Relaxed point defects in PtPAs (P213)

Each is one defect in a periodic cell, named by the atoms that it adds and removes. Nearby atoms may have rearranged, and its site needn't be the most stable one. Unless it was free, the lattice is the bulk crystal's, which may come from another functional.

As in place of one Pt atom (As37P36Pt35, charge +4, atomic moments summing to 0.7 μB), loosely relaxed in r2SCAN:
108
Lattice="0 -5.8663 -11.7326 -11.7326 0 5.8663 -5.8663 11.7326 0" pbc="T T T"
P -3.579 -3.592 -9.452
As -5.189 -0.659 -9.461
P -3.593 2.273 -9.457
As -5.188 5.198 -9.464
Pt -2.878 0.059 -8.855
Pt -8.731 5.929 -8.84
Pt -5.797 -2.983 -8.73
Pt -5.807 2.879 -8.747
P -6.514 -5.2 -8.115
As -8.128 -2.254 -8.13
As -2.253 -2.256 -8.133
P -6.524 0.663 -8.136
As -8.118 3.605 -8.129
P -6.512 6.531 -8.137
As -9.456 -5.194 -6.524
P -11.07 -2.256 -6.525
P -5.201 -2.258 -6.519
As -9.461 0.68 -6.54
As -3.596 0.686 -6.54
P -11.07 3.597 -6.518
P -5.202 3.604 -6.528
As -9.449 6.546 -6.523
Pt -5.918 -0.05 -5.931
Pt -11.78 -0.049 -5.923
Pt -11.779 5.81 -5.91
Pt -5.92 5.809 -5.921
Pt -8.85 -2.877 -5.811
Pt -2.979 -2.872 -5.813
Pt -14.714 2.988 -5.807
Pt -8.849 2.993 -5.812
Pt -2.983 2.997 -5.815
As -12.383 -3.6 -5.2
As -6.531 -3.611 -5.213
P -14 -0.652 -5.207
P -8.148 -0.668 -5.217
P -2.271 -0.661 -5.219
As -12.399 2.259 -5.2
As -6.531 2.266 -5.212
P -13.998 5.196 -5.2
P -8.136 5.202 -5.197
As -6.529 8.121 -5.202
P -9.461 -3.599 -3.594
As -11.07 -0.666 -3.604
As -5.187 -0.679 -3.622
P -9.465 2.277 -3.599
P -3.581 2.279 -3.603
As -11.056 5.2 -3.601
As -5.19 5.204 -3.599
P -9.452 8.133 -3.601
Pt -2.868 0.047 -3.004
Pt -8.754 0.053 -3.004
Pt -14.606 5.923 -2.987
Pt -8.741 5.926 -2.986
Pt -11.669 -2.986 -2.878
Pt -11.672 2.882 -2.875
Pt -5.802 2.89 -2.882
Pt -11.68 8.74 -2.896
Pt -5.804 8.745 -2.881
P -6.553 0.704 -2.394
As -8.133 -2.26 -2.273
P -12.396 0.668 -2.277
As -13.99 3.607 -2.267
As -8.132 3.614 -2.273
P -12.394 6.522 -2.28
P -6.522 6.532 -2.27
As -8.114 9.463 -2.274
P -11.081 -2.27 -0.66
As -9.476 0.69 -0.687
As -3.483 0.702 -0.7
P -11.08 3.607 -0.658
P -5.19 3.611 -0.661
As -15.331 6.53 -0.667
As -9.456 6.534 -0.673
As -3.595 6.544 -0.668
P -11.025 9.328 -0.698
P -5.199 9.468 -0.659
Pt -11.79 -0.051 -0.058
As -5.936 -0.071 -0.08
Pt -11.784 5.816 -0.055
Pt -5.918 5.81 -0.054
Pt -5.906 11.679 -0.054
Pt -8.862 2.998 0.045
Pt -2.97 3 0.061
Pt -14.724 8.846 0.052
Pt -8.835 8.858 0.06
P -8.265 -0.684 0.7
As -12.4 2.264 0.664
As -6.556 2.38 0.702
P -14.003 5.202 0.666
P -8.143 5.211 0.669
As -12.406 8.118 0.674
As -6.521 8.126 0.664
P -8.122 11.068 0.673
As -11.069 -0.67 2.266
P -9.469 2.286 2.278
As -11.064 5.199 2.266
P -15.329 8.132 2.279
P -9.449 8.134 2.278
As -11.028 11.032 2.365
Pt -8.741 0.072 2.889
Pt -14.612 5.922 2.88
Pt -8.742 5.922 2.879
Pt -11.677 2.884 2.992
Pt -11.681 8.735 2.999
P -12.379 0.668 3.592
As -13.99 3.611 3.598
P -12.399 6.526 3.593
As -14.005 9.47 3.609

Pt in place of one P atom (As36P35Pt37, charge +1), loosely relaxed in r2SCAN:
108
Lattice="0 -5.8663 -11.7326 -11.7326 0 5.8663 -5.8663 11.7326 0" pbc="T T T"
P -3.606 -3.609 -9.472
As -5.201 -0.662 -9.481
P -3.609 2.261 -9.471
As -5.187 5.217 -9.459
Pt -2.888 0.052 -8.856
Pt -8.753 5.913 -8.852
Pt -5.811 -2.989 -8.758
Pt -5.82 2.886 -8.75
As -8.122 -2.243 -8.207
P -6.527 -5.214 -8.139
As -2.336 -2.257 -8.105
P -6.524 0.666 -8.14
As -8.133 3.605 -8.137
P -6.553 6.522 -8.116
P -11.07 -2.255 -6.552
As -9.471 0.689 -6.552
As -9.452 -5.185 -6.528
P -5.205 -2.267 -6.534
As -3.594 0.673 -6.527
P -11.067 3.594 -6.534
P -5.207 3.596 -6.532
As -9.464 6.534 -6.529
Pt -8.814 -2.813 -5.943
Pt -11.787 -0.049 -5.925
Pt -5.913 -0.045 -5.927
Pt -11.781 5.805 -5.928
Pt -5.927 5.806 -5.915
Pt -2.998 -2.883 -5.794
Pt -14.716 2.979 -5.817
Pt -8.851 2.99 -5.82
Pt -2.984 2.989 -5.807
P -8.128 -0.639 -5.252
As -12.38 -3.587 -5.184
As -6.537 -3.608 -5.215
P -14.006 -0.662 -5.213
P -2.275 -0.664 -5.195
As -12.396 2.264 -5.202
As -6.534 2.269 -5.201
P -13.99 5.179 -5.213
P -8.14 5.199 -5.202
As -6.552 8.121 -5.17
Pt -9.456 -3.588 -3.595
As -11.081 -0.673 -3.608
As -5.193 -0.676 -3.61
P -9.454 2.271 -3.6
P -3.591 2.266 -3.59
As -11.043 5.187 -3.615
As -5.194 5.198 -3.606
P -9.457 8.131 -3.584
Pt -8.748 0.05 -3.002
Pt -2.88 0.051 -2.98
Pt -8.741 5.915 -2.984
Pt -11.663 2.867 -2.882
Pt -5.806 2.875 -2.884
Pt -14.544 5.798 -2.947
Pt -11.675 8.73 -2.885
Pt -5.812 8.745 -2.867
Pt -11.807 -2.952 -2.803
As -8.111 -2.25 -2.254
P -12.395 0.655 -2.263
P -6.527 0.653 -2.278
As -13.971 3.532 -2.257
As -8.118 3.6 -2.272
P -12.369 6.481 -2.258
P -6.524 6.522 -2.269
As -8.128 9.469 -2.26
As -9.469 0.67 -0.676
As -3.601 0.668 -0.666
P -11.063 3.593 -0.662
P -5.199 3.593 -0.669
As -15.333 6.52 -0.665
As -9.46 6.537 -0.669
As -3.6 6.536 -0.674
P -11.077 9.452 -0.666
P -5.201 9.466 -0.657
P -11.12 -2.261 -0.63
Pt -5.928 -0.063 -0.062
Pt -5.918 5.811 -0.059
Pt -11.793 -0.049 -0.042
Pt -8.846 2.981 0.047
Pt -2.983 2.988 0.049
Pt -11.776 5.809 -0.05
Pt -5.913 11.689 -0.047
Pt -14.735 8.847 0.051
Pt -8.856 8.852 0.053
P -8.137 5.2 0.649
P -8.149 -0.669 0.656
As -12.398 2.267 0.671
As -6.531 2.257 0.657
P -13.998 5.199 0.668
As -12.411 8.127 0.67
As -6.54 8.133 0.665
P -8.138 11.068 0.661
As -11.069 -0.666 2.272
P -9.472 2.262 2.263
As -11.063 5.208 2.262
P -15.334 8.134 2.282
P -9.47 8.144 2.269
As -11.068 11.064 2.253
Pt -8.748 0.048 2.875
Pt -14.61 5.918 2.877
Pt -8.743 5.935 2.863
Pt -11.683 2.884 2.981
Pt -11.683 8.748 2.985
P -12.395 0.665 3.605
As -13.994 3.604 3.598
P -12.397 6.529 3.597
As -13.998 9.47 3.597

As in place of one Pt atom (As37P36Pt35, charge +3, atomic moments summing to 1.3 μB), relaxed in r2SCAN:
108
Lattice="0 -5.8663 -11.7326 -11.7326 0 5.8663 -5.8663 11.7326 0" pbc="T T T"
P -3.583 -3.59 -9.452
As -5.19 -0.657 -9.463
P -3.595 2.272 -9.458
As -5.193 5.199 -9.469
Pt -2.877 0.057 -8.852
Pt -8.734 5.928 -8.841
Pt -5.801 -2.981 -8.733
Pt -5.809 2.88 -8.747
P -6.522 -5.202 -8.12
As -8.13 -2.256 -8.129
As -2.254 -2.256 -8.131
P -6.525 0.662 -8.132
As -8.12 3.605 -8.128
P -6.516 6.529 -8.133
As -9.46 -5.194 -6.522
P -11.069 -2.262 -6.529
P -5.2 -2.261 -6.521
As -9.464 0.677 -6.537
As -3.598 0.682 -6.539
P -11.07 3.589 -6.52
P -5.201 3.603 -6.532
As -9.456 6.544 -6.525
Pt -11.781 -0.052 -5.922
Pt -5.919 -0.05 -5.927
Pt -11.781 5.807 -5.912
Pt -5.922 5.811 -5.92
Pt -8.852 -2.877 -5.81
Pt -2.981 -2.874 -5.814
Pt -14.716 2.985 -5.807
Pt -8.851 2.991 -5.812
Pt -2.986 2.996 -5.816
As -12.388 -3.597 -5.198
As -6.534 -3.61 -5.21
P -13.999 -0.653 -5.204
P -8.147 -0.667 -5.215
P -2.27 -0.663 -5.219
As -12.402 2.258 -5.194
As -6.534 2.27 -5.208
P -14.001 5.196 -5.2
P -8.137 5.202 -5.201
As -6.533 8.123 -5.198
P -9.464 -3.599 -3.594
As -11.072 -0.667 -3.607
As -5.187 -0.678 -3.619
P -9.468 2.275 -3.598
P -3.586 2.28 -3.602
As -11.06 5.199 -3.604
As -5.193 5.206 -3.605
P -9.454 8.134 -3.6
Pt -2.867 0.046 -3.004
Pt -8.756 0.051 -3.002
Pt -14.609 5.923 -2.988
Pt -8.745 5.925 -2.987
Pt -11.673 -2.987 -2.879
Pt -11.676 2.881 -2.875
Pt -5.804 2.892 -2.882
Pt -11.681 8.737 -2.892
Pt -5.806 8.744 -2.881
P -6.556 0.702 -2.388
As -8.134 -2.264 -2.271
P -12.395 0.664 -2.27
As -13.993 3.607 -2.267
As -8.135 3.613 -2.273
P -12.397 6.517 -2.275
P -6.526 6.528 -2.268
As -8.114 9.463 -2.274
P -11.08 -2.275 -0.663
As -9.475 0.687 -0.681
As -3.493 0.704 -0.702
P -11.081 3.603 -0.66
P -5.191 3.607 -0.663
As -15.335 6.528 -0.668
As -9.459 6.532 -0.673
As -3.598 6.541 -0.667
P -11.027 9.328 -0.695
P -5.199 9.464 -0.662
Pt -11.789 -0.053 -0.055
As -5.936 -0.074 -0.077
Pt -11.785 5.813 -0.053
Pt -5.919 5.812 -0.052
Pt -5.911 11.679 -0.055
Pt -8.866 2.997 0.047
Pt -2.971 3.002 0.061
Pt -14.73 8.842 0.051
Pt -8.836 8.855 0.06
P -8.262 -0.689 0.702
As -12.404 2.264 0.668
As -6.561 2.379 0.702
P -14.004 5.203 0.666
P -8.143 5.211 0.669
As -12.412 8.121 0.68
As -6.523 8.128 0.668
P -8.127 11.068 0.669
As -11.069 -0.671 2.264
P -9.473 2.282 2.281
As -11.064 5.2 2.265
P -15.331 8.13 2.279
P -9.452 8.133 2.282
As -11.031 11.031 2.359
Pt -8.748 0.067 2.893
Pt -14.613 5.92 2.882
Pt -8.742 5.921 2.882
Pt -11.68 2.882 2.992
Pt -11.683 8.733 2.999
P -12.384 0.664 3.594
As -13.991 3.611 3.599
P -12.399 6.521 3.6
As -14.003 9.465 3.61

One As vacancy (As35P36Pt36, charge -5), relaxed in r2SCAN:
107
Lattice="0 -5.8663 -11.7326 -11.7326 0 5.8663 -5.8663 11.7326 0" pbc="T T T"
P -3.584 -3.588 -9.454
As -5.197 -0.669 -9.467
As -5.178 5.219 -9.47
P -3.583 2.282 -9.436
Pt -2.874 0.047 -8.853
Pt -8.742 5.921 -8.858
Pt -5.818 -2.987 -8.754
Pt -5.813 2.883 -8.749
As -8.128 3.604 -8.151
P -6.525 -5.209 -8.139
As -8.128 -2.263 -8.133
As -2.241 -2.253 -8.142
P -6.529 0.656 -8.135
P -6.511 6.537 -8.138
As -9.462 -5.182 -6.516
P -11.051 -2.276 -6.518
P -5.209 -2.284 -6.52
As -9.437 0.663 -6.513
As -3.592 0.667 -6.532
P -11.068 3.612 -6.53
P -5.201 3.598 -6.526
As -9.457 6.553 -6.535
Pt -11.776 -0.058 -5.907
Pt -5.92 -0.057 -5.918
Pt -11.789 5.832 -5.915
Pt -5.903 5.823 -5.924
Pt -8.847 -2.877 -5.817
Pt -2.953 -2.873 -5.83
Pt -14.702 3 -5.79
Pt -8.852 3.025 -5.819
Pt -2.989 2.982 -5.805
As -12.372 -3.605 -5.184
P -13.995 -0.676 -5.198
P -2.263 -0.672 -5.211
As -12.385 2.274 -5.188
As -6.541 2.266 -5.193
P -14.003 5.223 -5.189
P -8.128 5.219 -5.209
As -6.493 8.161 -5.212
As -6.545 -3.589 -5.143
P -8.126 -0.693 -5.145
As -11.003 -0.684 -3.597
As -5.225 -0.704 -3.595
P -9.495 2.3 -3.626
P -3.603 2.253 -3.582
As -11.074 5.24 -3.582
As -5.184 5.198 -3.605
P -9.424 8.11 -3.636
P -9.285 -3.43 -3.43
Pt -2.884 0.04 -2.99
Pt -8.732 0.114 -3.03
Pt -14.613 5.928 -2.984
Pt -8.705 5.927 -2.986
Pt -11.667 -2.99 -2.882
Pt -11.685 2.911 -2.877
Pt -5.819 2.864 -2.872
Pt -11.599 8.71 -2.877
Pt -5.797 8.743 -2.839
P -12.372 0.65 -2.281
P -6.569 0.603 -2.283
As -8.145 3.591 -2.286
P -6.507 6.523 -2.266
P -12.421 6.601 -2.257
As -8.136 9.453 -2.291
As -13.996 3.623 -2.247
P -10.988 -2.258 -0.695
As -9.444 0.635 -0.71
As -3.599 0.661 -0.678
P -11.072 3.598 -0.669
P -5.206 3.581 -0.663
As -9.462 6.543 -0.676
As -15.318 6.595 -0.675
P -11.126 9.45 -0.711
As -3.582 6.537 -0.646
P -5.194 9.459 -0.642
Pt -11.771 -0.056 -0.056
Pt -5.92 -0.058 -0.064
Pt -11.786 5.819 -0.054
Pt -5.912 5.811 -0.052
Pt -5.919 11.675 -0.051
Pt -8.857 2.971 0.038
Pt -8.867 8.857 0.035
Pt -2.974 2.97 0.052
Pt -14.754 8.856 0.138
P -8.143 -0.709 0.612
P -8.14 5.196 0.65
As -12.437 8.145 0.641
As -12.397 2.264 0.666
As -6.543 2.253 0.66
P -14.018 5.215 0.657
As -6.54 8.132 0.673
P -8.148 11.066 0.651
As -11.051 -0.675 2.265
P -9.447 2.26 2.265
As -11.061 5.2 2.262
P -15.338 8.101 2.318
P -9.47 8.142 2.261
As -11.069 11.064 2.252
Pt -8.735 0.041 2.875
Pt -14.601 5.905 2.915
Pt -8.741 5.92 2.871
Pt -11.665 2.87 2.988
Pt -11.68 8.745 2.981
P -12.387 0.649 3.595
As -13.986 3.578 3.603
P -12.383 6.524 3.606
As -14.002 9.457 3.609

One As vacancy (As35P36Pt36, charge -4, atomic moments summing to 0.7 μB), relaxed in r2SCAN:
107
Lattice="0 -5.8663 -11.7326 -11.7326 0 5.8663 -5.8663 11.7326 0" pbc="T T T"
P -3.584 -3.589 -9.454
As -5.194 -0.666 -9.467
As -5.179 5.222 -9.468
P -3.586 2.28 -9.438
Pt -8.742 5.921 -8.856
Pt -5.813 -2.987 -8.753
Pt -2.874 0.052 -8.849
Pt -5.812 2.883 -8.748
P -6.529 -5.209 -8.139
As -8.127 -2.264 -8.136
As -2.243 -2.253 -8.137
P -6.526 0.657 -8.133
As -8.125 3.606 -8.149
P -6.511 6.538 -8.135
As -9.466 -5.18 -6.517
P -11.054 -2.278 -6.51
P -5.207 -2.277 -6.527
As -9.439 0.661 -6.512
As -3.59 0.674 -6.529
P -11.072 3.605 -6.53
P -5.201 3.599 -6.528
As -9.462 6.55 -6.536
Pt -11.774 -0.055 -5.907
Pt -5.915 -0.056 -5.92
Pt -11.79 5.823 -5.916
Pt -5.909 5.821 -5.923
Pt -8.846 -2.874 -5.816
Pt -2.972 -2.87 -5.829
Pt -14.709 2.998 -5.795
Pt -8.854 3.018 -5.822
Pt -2.99 2.987 -5.798
As -12.375 -3.607 -5.178
As -6.542 -3.595 -5.167
P -13.994 -0.671 -5.195
P -2.265 -0.667 -5.208
As -12.392 2.273 -5.187
As -6.54 2.267 -5.198
P -14.014 5.221 -5.19
P -8.136 5.216 -5.209
As -6.503 8.156 -5.212
P -8.122 -0.688 -5.148
As -11.004 -0.68 -3.597
As -5.216 -0.689 -3.597
P -9.495 2.305 -3.625
P -3.605 2.26 -3.576
As -11.083 5.231 -3.585
As -5.194 5.199 -3.602
P -9.432 8.127 -3.622
P -9.284 -3.434 -3.434
Pt -2.886 0.047 -2.986
Pt -8.732 0.118 -3.032
Pt -14.614 5.928 -2.981
Pt -8.733 5.926 -2.985
Pt -11.665 -2.986 -2.875
Pt -11.685 2.907 -2.873
Pt -5.825 2.865 -2.877
Pt -11.633 8.722 -2.883
Pt -5.813 8.741 -2.846
P -6.569 0.604 -2.28
P -12.371 0.65 -2.278
As -8.146 3.596 -2.283
P -6.522 6.522 -2.263
P -12.423 6.577 -2.253
As -8.144 9.467 -2.275
As -13.999 3.617 -2.244
P -10.995 -2.257 -0.688
As -9.443 0.639 -0.71
As -3.599 0.669 -0.671
P -11.074 3.597 -0.663
P -5.205 3.582 -0.668
As -9.466 6.541 -0.669
As -15.322 6.587 -0.671
P -11.116 9.454 -0.692
As -3.589 6.537 -0.646
P -5.202 9.458 -0.646
Pt -11.771 -0.052 -0.052
Pt -5.922 -0.059 -0.061
Pt -5.917 5.806 -0.051
Pt -8.856 2.975 0.043
Pt -11.785 5.82 -0.047
Pt -8.868 8.854 0.043
Pt -5.919 11.676 -0.049
Pt -2.975 2.981 0.056
Pt -14.749 8.851 0.133
P -8.145 -0.706 0.618
As -12.436 8.144 0.646
As -12.399 2.265 0.674
As -6.539 2.256 0.661
P -14.017 5.215 0.661
P -8.143 5.198 0.655
As -6.541 8.13 0.674
P -8.147 11.066 0.656
As -11.058 -0.674 2.268
P -9.45 2.262 2.265
As -11.062 5.201 2.268
P -15.349 8.109 2.316
P -9.47 8.141 2.269
As -11.068 11.065 2.255
Pt -8.742 0.045 2.876
Pt -14.612 5.911 2.912
Pt -8.74 5.92 2.877
Pt -11.665 2.873 2.994
Pt -11.682 8.745 2.984
P -12.39 0.655 3.599
As -13.986 3.588 3.606
P -12.39 6.524 3.608
As -14.004 9.461 3.609
